Relaxed structures: Fm-3m SrF2(110) on Pbam PbZrO3(100)

4 cells of SrF2(110) on 1 of PbZrO3(100), with [1-10] along [001]; the film is strained by +2.2% and +0.3% in the plane and −1.1% along its normal. The learned potential PET-MAD placed the film on the substrate, for up to three pairs of terminations. DFT then relaxed up to 6 Å on each side of the interface, with the rest of the substrate held and the rest of the film rigid, and the same atoms of each slab alone.

The interface (72 F, 84 O, 28 Pb, 36 Sr and 28 Zr atoms), relaxed in r2SCAN+rVV10:
248
Lattice="8.193 0 0 0 11.8044 0 0 0 53.76" pbc="T T F"
O 0.012 1.425 7.204
O 4.096 1.377 7.267
Zr 2.069 1.296 7.819
Zr 6.126 1.264 7.807
Pb 8.155 4.048 7.962
Pb 4.178 4.566 8.022
Pb 8.129 7.485 8.668
O 6.296 2.93 8.786
O 1.898 2.95 8.831
O 2.515 5.718 9.005
O 5.843 5.673 8.984
O 2.061 11.709 9.095
O 6.102 11.785 9.182
O 6.601 8.797 9.288
O 1.728 8.575 9.513
O 0.02 4.567 10.182
Pb 3.655 7.378 10.155
O 4.118 3.993 10.402
Zr 2.071 4.438 10.628
Zr 6.157 10.19 10.568
Zr 1.995 10.26 10.588
Zr 6.132 4.52 10.655
O 4.073 9.98 10.742
Pb 4.146 1.39 10.944
Pb 8.167 1.464 10.903
O 8.188 10.736 11.014
O 6.383 2.796 11.848
O 1.809 2.853 11.9
O 2.296 5.982 11.942
O 2.432 0.032 12.057
O 5.747 0.02 12.074
O 5.976 5.851 12.114
O 1.865 9.049 12.35
O 6.354 9.026 12.316
O 0 1.11 13.241
Pb 0 10.284 13.296
Pb 4.096 10.354 13.254
O 4.096 1.858 13.384
Zr 2.051 7.371 13.485
Zr 6.142 7.371 13.485
Zr 2.051 1.469 13.585
Zr 6.142 1.469 13.585
O 4.096 7.76 13.687
Pb 0 4.382 13.774
Pb 4.096 4.452 13.817
O 0 7.013 13.829
O 1.786 3.086 14.824
O 6.407 3.086 14.824
O 2.232 0 15.005
O 5.961 0 15.005
O 2.439 5.902 15.005
O 5.754 5.902 15.005
O 1.786 8.718 15.187
O 6.407 8.718 15.187
O 0 4.792 16.181
Pb 0 7.422 16.237
Pb 4.096 7.352 16.194
O 4.096 4.045 16.324
Zr 2.051 10.335 16.426
Zr 6.142 10.335 16.426
Zr 2.051 4.433 16.526
Zr 6.142 4.433 16.526
O 4.096 9.947 16.627
Pb 0 1.52 16.714
Pb 4.096 1.45 16.757
O 0 10.694 16.77
O 1.786 2.816 17.764
O 6.407 2.816 17.764
O 2.439 0 17.946
O 5.754 0 17.946
O 2.232 5.902 17.946
O 5.961 5.902 17.946
O 1.786 8.989 18.127
O 6.407 8.989 18.127
O 0 1.11 19.121
Pb 4.096 10.354 19.134
Pb 0 10.284 19.177
O 4.096 1.858 19.264
Zr 2.051 7.371 19.366
Zr 6.142 7.371 19.366
Zr 2.051 1.469 19.466
Zr 6.142 1.469 19.466
O 4.096 7.76 19.567
Pb 0 4.382 19.654
Pb 4.096 4.452 19.697
O 0 7.013 19.71
O 1.786 3.086 20.704
O 6.407 3.086 20.704
O 2.232 0 20.886
O 5.961 0 20.886
O 2.439 5.902 20.886
O 5.754 5.902 20.886
O 1.786 8.718 21.068
O 6.407 8.718 21.068
O 0 4.792 22.062
Pb 0 7.422 22.117
Pb 4.096 7.352 22.075
O 4.096 4.045 22.204
Zr 2.051 10.335 22.306
Zr 6.142 10.335 22.306
Zr 2.051 4.433 22.406
Zr 6.142 4.433 22.406
O 4.096 9.947 22.508
Pb 8.17 1.508 22.627
Pb 4.047 1.418 22.671
O 0.002 10.636 22.662
O 1.803 2.785 23.587
O 5.998 5.986 23.742
O 5.759 0.033 23.78
O 6.522 2.939 23.776
O 2.434 11.798 23.809
O 2.267 5.816 23.954
O 1.861 8.978 24.013
O 6.339 9.061 24.076
O 8.19 1.05 24.932
Pb 8.178 10.31 25.04
Pb 4.131 10.385 24.961
O 4.077 1.808 25.139
Zr 6.09 7.346 25.184
Zr 2.017 7.397 25.297
Zr 2.002 1.47 25.366
Zr 6.121 1.53 25.418
O 4.117 7.739 25.503
O 8.18 7.29 25.621
Pb 7.941 4.237 25.652
Pb 3.548 4.407 25.666
O 1.754 3.181 26.38
O 6.634 2.884 26.732
O 6.051 11.71 26.679
O 2.152 0.013 26.781
O 2.454 6.02 26.843
O 6.007 6.107 26.887
O 2.02 8.765 27.032
O 6.321 8.76 27.116
Pb 4.053 7.228 27.823
Pb 7.771 7.151 27.86
Zr 2.084 10.402 28.081
Zr 6.185 10.448 28.111
O 4.147 10.147 28.496
O 0.042 10.287 28.545
Sr 0.075 3.298 30.349
F 2.131 10.661 30.312
F 6.181 10.681 30.331
F 2.139 1.918 30.41
F 6.212 1.919 30.432
Sr 4.184 3.317 30.417
F 2.137 4.704 30.406
F 6.229 4.734 30.384
F 2.114 7.924 30.538
F 6.239 7.92 30.468
Sr 0.083 9.225 30.727
Sr 4.164 9.198 30.726
Sr 2.123 0.464 32.371
Sr 6.218 0.463 32.384
F 0.077 1.882 32.397
F 4.17 1.882 32.423
F 0.075 4.751 32.376
F 4.181 4.761 32.4
Sr 2.119 6.207 32.356
Sr 6.229 6.21 32.359
F 0.073 10.792 32.494
F 4.167 10.784 32.493
F 4.184 7.64 32.552
F 0.067 7.654 32.552
F 2.122 1.873 34.432
F 6.221 1.876 34.435
Sr 0.076 3.342 34.435
F 2.122 4.8 34.436
F 6.223 4.802 34.435
F 2.122 10.715 34.432
F 6.219 10.715 34.434
Sr 4.171 3.344 34.45
F 2.123 7.776 34.452
F 6.22 7.778 34.458
Sr 0.075 9.231 34.498
Sr 4.17 9.23 34.495
Sr 2.123 0.387 36.461
Sr 6.219 0.387 36.461
F 0.074 1.853 36.461
F 4.171 1.853 36.461
F 0.075 4.822 36.461
F 4.171 4.822 36.461
Sr 2.123 6.289 36.461
Sr 6.219 6.289 36.461
F 0.074 7.755 36.461
F 4.171 7.755 36.461
F 0.075 10.725 36.461
F 4.171 10.725 36.461
F 2.123 1.871 38.48
F 6.219 1.871 38.48
Sr 0.075 3.338 38.48
Sr 4.171 3.338 38.48
F 2.123 4.804 38.48
F 6.219 4.804 38.48
F 2.123 7.774 38.48
F 6.219 7.774 38.48
Sr 0.075 9.24 38.48
Sr 4.171 9.24 38.48
F 2.123 10.707 38.48
F 6.219 10.707 38.48
Sr 2.123 0.387 40.499
Sr 6.219 0.387 40.499
F 0.074 1.853 40.499
F 4.171 1.853 40.499
F 0.075 4.822 40.499
F 4.171 4.822 40.499
Sr 2.123 6.289 40.499
Sr 6.219 6.289 40.499
F 0.074 7.755 40.499
F 4.171 7.755 40.499
F 0.075 10.725 40.499
F 4.171 10.725 40.499
F 2.123 1.866 42.532
F 6.22 1.866 42.532
Sr 0.074 3.338 42.495
Sr 4.17 3.338 42.495
F 2.123 4.807 42.531
F 6.22 4.807 42.531
F 2.123 7.769 42.532
F 6.22 7.769 42.532
Sr 0.074 9.24 42.495
Sr 4.17 9.24 42.495
F 2.123 10.71 42.531
F 6.22 10.71 42.531
F 0.074 1.849 44.513
F 4.171 1.849 44.513
F 0.075 4.826 44.512
F 4.171 4.826 44.512
F 0.074 7.751 44.513
F 4.171 7.751 44.513
F 0.075 10.729 44.512
F 4.171 10.729 44.512
Sr 2.121 0.387 44.61
Sr 6.218 0.387 44.61
Sr 2.121 6.29 44.61
Sr 6.218 6.29 44.61
Sr 0.075 3.338 46.392
Sr 4.172 3.338 46.392
Sr 0.075 9.24 46.392
Sr 4.172 9.24 46.392
F 2.125 1.973 46.535
F 6.222 1.973 46.535
F 2.125 4.702 46.529
F 6.221 4.702 46.529
F 2.125 7.876 46.535
F 6.222 7.876 46.535
F 2.125 10.604 46.529
F 6.221 10.604 46.529

The strained slab of Fm-3m SrF2(110) alone (72 F and 36 Sr atoms), relaxed in r2SCAN+rVV10:
108
Lattice="8.193 0 0 0 11.8044 0 0 0 30.24" pbc="T T F"
F 2.121 1.999 7.067
F 6.218 1.999 7.068
F 2.12 4.728 7.072
F 6.217 4.728 7.071
F 2.121 7.9 7.065
F 6.216 7.901 7.065
F 2.12 10.629 7.07
F 6.217 10.629 7.073
Sr 0.07 3.363 7.208
Sr 4.168 3.363 7.208
Sr 0.071 9.265 7.207
Sr 4.167 9.264 7.208
Sr 2.117 0.414 8.986
Sr 6.214 0.411 8.989
Sr 2.117 6.314 8.986
Sr 6.214 6.315 8.99
F 0.07 1.875 9.086
F 4.167 1.874 9.088
F 0.07 4.852 9.088
F 4.167 4.851 9.088
F 0.07 7.777 9.087
F 4.166 7.776 9.087
F 0.071 10.753 9.088
F 4.166 10.753 9.089
F 2.119 1.892 11.069
F 6.216 1.892 11.069
Sr 0.068 3.362 11.105
Sr 4.164 3.363 11.105
F 2.119 4.832 11.069
F 6.214 4.833 11.07
F 2.118 7.795 11.069
F 6.215 7.794 11.069
Sr 0.07 9.265 11.105
Sr 4.164 9.264 11.105
F 2.119 10.734 11.07
F 6.216 10.736 11.068
Sr 2.118 0.411 13.101
Sr 6.215 0.411 13.101
F 0.07 1.877 13.101
F 4.166 1.877 13.101
F 0.07 4.847 13.101
F 4.166 4.847 13.101
Sr 2.118 6.313 13.101
Sr 6.215 6.313 13.101
F 0.07 7.78 13.101
F 4.166 7.78 13.101
F 0.07 10.749 13.101
F 4.166 10.749 13.101
F 2.118 1.896 15.12
F 6.215 1.896 15.12
Sr 0.07 3.362 15.12
Sr 4.166 3.362 15.12
F 2.118 4.829 15.12
F 6.215 4.829 15.12
F 2.118 7.798 15.12
F 6.215 7.798 15.12
Sr 0.07 9.264 15.12
Sr 4.166 9.264 15.12
F 2.118 10.731 15.12
F 6.215 10.731 15.12
Sr 2.118 0.411 17.139
Sr 6.215 0.411 17.139
F 0.07 1.877 17.139
F 4.166 1.877 17.139
F 0.07 4.847 17.139
F 4.166 4.847 17.139
Sr 2.118 6.313 17.139
Sr 6.215 6.313 17.139
F 0.07 7.78 17.139
F 4.166 7.78 17.139
F 0.07 10.749 17.139
F 4.166 10.749 17.139
Sr 0.069 3.362 19.135
Sr 4.166 3.362 19.135
Sr 0.069 9.264 19.135
Sr 4.166 9.264 19.135
F 2.119 1.891 19.172
F 6.215 1.891 19.172
F 2.119 4.832 19.172
F 6.215 4.832 19.172
F 2.119 7.793 19.172
F 6.215 7.793 19.172
F 2.119 10.734 19.172
F 6.215 10.734 19.172
F 0.07 1.873 21.153
F 4.166 1.873 21.153
F 0.07 4.851 21.152
F 4.167 4.851 21.152
F 0.07 7.776 21.153
F 4.166 7.776 21.153
F 0.07 10.753 21.152
F 4.167 10.753 21.152
Sr 2.116 0.412 21.251
Sr 6.213 0.412 21.251
Sr 2.116 6.314 21.251
Sr 6.213 6.314 21.251
Sr 0.07 3.362 23.033
Sr 4.167 3.362 23.033
Sr 0.07 9.264 23.033
Sr 4.167 9.264 23.033
F 2.12 1.998 23.175
F 6.217 1.998 23.175
F 2.12 4.726 23.169
F 6.217 4.726 23.169
F 2.12 7.9 23.175
F 6.217 7.9 23.175
F 2.12 10.628 23.169
F 6.217 10.628 23.169

The interface (72 F, 84 O, 28 Pb, 36 Sr and 28 Zr atoms), relaxed in r2SCAN+rVV10:
248
Lattice="8.193 0 0 0 11.8044 0 0 0 53.76" pbc="T T F"
O 0.007 1.377 7.191
O 4.104 1.502 7.246
Zr 2.041 1.475 7.784
Zr 6.163 1.473 7.784
Pb 8.182 10.057 7.868
Pb 4.089 4.586 8.058
O 2.058 3.02 8.895
O 6.141 3.011 8.904
O 6.246 11.742 8.98
O 1.964 11.758 8.996
O 2.587 5.87 9.187
O 5.597 5.867 9.187
O 1.409 8.964 9.17
O 6.775 8.955 9.171
Pb 4.096 7.162 10.335
Pb 8.192 7.52 10.27
O 4.095 3.99 10.534
O 8.192 4.584 10.529
Zr 2.071 10.354 10.544
Zr 6.12 10.352 10.546
Zr 1.996 4.463 10.572
Zr 6.194 4.461 10.571
O 4.096 9.983 10.664
Pb 8.191 1.55 10.812
Pb 4.093 1.709 10.882
O 0 10.818 10.956
O 1.896 2.721 11.801
O 6.296 2.724 11.805
O 2.292 5.879 12.056
O 5.897 5.881 12.055
O 1.703 8.872 12.073
O 6.491 8.872 12.071
O 2.407 11.7 12.118
O 5.786 11.702 12.113
O 0 1.11 13.192
Pb 0 10.284 13.248
Pb 4.096 10.354 13.205
O 4.096 1.858 13.335
Zr 2.051 7.371 13.437
Zr 6.142 7.371 13.437
Zr 2.051 1.469 13.537
Zr 6.142 1.469 13.537
O 4.096 7.76 13.638
Pb 0 4.382 13.725
Pb 4.096 4.452 13.768
O 0 7.013 13.781
O 1.786 3.086 14.775
O 6.407 3.086 14.775
O 2.232 0 14.957
O 5.961 0 14.957
O 2.439 5.902 14.957
O 5.754 5.902 14.957
O 1.786 8.718 15.138
O 6.407 8.718 15.138
O 0 4.792 16.133
Pb 4.096 7.352 16.145
Pb 0 7.422 16.188
O 4.096 4.045 16.275
Zr 2.051 10.335 16.377
Zr 6.142 10.335 16.377
Zr 2.051 4.433 16.477
Zr 6.142 4.433 16.477
O 4.096 9.947 16.578
Pb 0 1.52 16.666
Pb 4.096 1.45 16.708
O 0 10.694 16.721
O 1.786 2.816 17.715
O 6.407 2.816 17.715
O 2.439 0 17.897
O 5.754 0 17.897
O 2.232 5.902 17.897
O 5.961 5.902 17.897
O 1.786 8.989 18.079
O 6.407 8.989 18.079
O 0 1.11 19.073
Pb 0 10.284 19.128
Pb 4.096 10.354 19.086
O 4.096 1.858 19.215
Zr 2.051 7.371 19.317
Zr 6.142 7.371 19.317
Zr 2.051 1.469 19.417
Zr 6.142 1.469 19.417
O 4.096 7.76 19.519
Pb 0 4.382 19.606
Pb 4.096 4.452 19.649
O 0 7.013 19.661
O 1.786 3.086 20.656
O 6.407 3.086 20.656
O 2.232 0 20.837
O 5.961 0 20.837
O 2.439 5.902 20.837
O 5.754 5.902 20.837
O 1.786 8.718 21.019
O 6.407 8.718 21.019
O 0 4.792 22.013
Pb 4.096 7.352 22.026
Pb 0 7.422 22.069
O 4.096 4.045 22.156
Zr 2.051 10.335 22.257
Zr 6.142 10.335 22.257
Zr 2.051 4.433 22.357
Zr 6.142 4.433 22.357
Pb 4.083 1.344 22.515
O 4.096 9.947 22.459
Pb 0.018 1.458 22.613
O 0.002 10.609 22.612
O 2.371 0.134 23.641
O 5.795 0.112 23.662
O 6.532 2.944 23.745
O 2.324 5.947 23.722
O 5.877 5.93 23.744
O 1.649 2.962 23.764
O 1.948 9.099 24.037
O 6.269 9.075 24
O 8.182 0.962 24.871
Pb 4.084 10.101 24.911
Pb 0.016 10.26 25.005
O 4.084 1.814 25.141
Zr 2.009 7.315 25.224
Zr 6.218 7.341 25.218
Zr 2.072 1.434 25.296
Zr 6.091 1.449 25.255
O 0.017 7.224 25.272
O 4.109 7.821 25.334
Pb 0.02 4.216 25.418
Pb 4.157 4.646 25.451
O 6.711 2.896 26.589
O 2.623 5.913 26.61
O 5.623 5.947 26.623
O 1.349 2.784 26.652
O 2.013 11.732 26.685
O 6.305 0.105 26.84
O 6.167 8.778 26.897
O 2.077 8.703 26.95
Pb 4.105 7.311 27.68
Pb 8.025 1.759 27.929
Zr 2.07 10.284 28.01
Zr 6.197 10.309 28.02
O 4.137 10.463 28.408
O 0.045 10.565 28.472
F 2.101 9.8 30.234
F 6.195 9.798 30.212
F 6.273 3.84 30.441
F 2.086 0.719 30.544
F 6.216 0.712 30.534
F 2.111 3.868 30.486
Sr 4.19 5.193 30.507
Sr 0.095 5.285 30.466
F 2.162 6.637 30.463
F 6.211 6.625 30.479
Sr 4.143 11.273 30.676
Sr 0.059 11.217 30.757
Sr 2.115 2.368 32.421
Sr 6.233 2.366 32.419
F 0.085 6.736 32.439
Sr 2.139 8.155 32.367
Sr 6.21 8.152 32.37
F 4.174 9.649 32.446
F 0.076 3.838 32.454
F 4.188 3.801 32.474
F 4.177 6.713 32.455
F 0.072 9.606 32.499
F 0.072 0.945 32.612
F 4.171 0.945 32.584
F 2.131 6.736 34.449
F 6.226 6.736 34.448
F 2.134 9.676 34.445
F 6.216 9.676 34.447
F 2.126 0.804 34.495
F 6.223 0.804 34.494
F 2.129 3.803 34.48
F 6.228 3.801 34.482
Sr 0.081 5.266 34.479
Sr 4.178 5.26 34.49
Sr 0.079 11.154 34.528
Sr 4.176 11.16 34.51
F 0.082 0.835 36.492
F 4.178 0.835 36.492
Sr 2.13 2.301 36.492
Sr 6.227 2.301 36.492
F 0.082 3.768 36.491
F 4.178 3.768 36.491
F 0.082 6.737 36.492
F 4.178 6.737 36.492
Sr 2.13 8.204 36.492
Sr 6.227 8.204 36.492
F 0.082 9.67 36.491
F 4.178 9.67 36.491
F 2.13 0.817 38.511
F 6.227 0.817 38.511
F 2.13 3.786 38.511
F 6.227 3.786 38.511
Sr 0.082 5.252 38.511
Sr 4.178 5.252 38.511
F 2.13 6.719 38.511
F 6.227 6.719 38.511
F 2.13 9.688 38.511
F 6.227 9.688 38.511
Sr 0.082 11.155 38.511
Sr 4.178 11.155 38.511
F 0.082 0.835 40.53
F 4.178 0.835 40.53
Sr 2.13 2.301 40.53
Sr 6.227 2.301 40.53
F 0.082 3.768 40.53
F 4.178 3.768 40.53
F 0.082 6.737 40.53
F 4.178 6.737 40.53
Sr 2.13 8.204 40.53
Sr 6.227 8.204 40.53
F 0.082 9.67 40.53
F 4.178 9.67 40.53
Sr 0.081 5.252 42.526
Sr 4.178 5.252 42.526
Sr 0.081 11.154 42.526
Sr 4.178 11.154 42.526
F 2.131 0.82 42.562
F 6.227 0.82 42.562
F 2.131 3.781 42.563
F 6.227 3.781 42.563
F 2.131 6.722 42.562
F 6.227 6.722 42.562
F 2.131 9.683 42.563
F 6.227 9.683 42.563
F 0.082 0.839 44.542
F 4.179 0.839 44.542
F 0.082 3.764 44.544
F 4.178 3.764 44.544
F 0.082 6.741 44.542
F 4.179 6.741 44.542
F 0.082 9.666 44.544
F 4.178 9.666 44.544
Sr 2.128 2.302 44.641
Sr 6.225 2.302 44.641
Sr 2.128 8.204 44.641
Sr 6.225 8.204 44.641
Sr 0.083 5.252 46.423
Sr 4.179 5.252 46.423
Sr 0.083 11.154 46.423
Sr 4.179 11.154 46.423
F 2.132 0.714 46.56
F 6.229 0.714 46.56
F 2.133 3.888 46.566
F 6.229 3.888 46.566
F 2.132 6.616 46.56
F 6.229 6.616 46.56
F 2.133 9.79 46.566
F 6.229 9.79 46.566
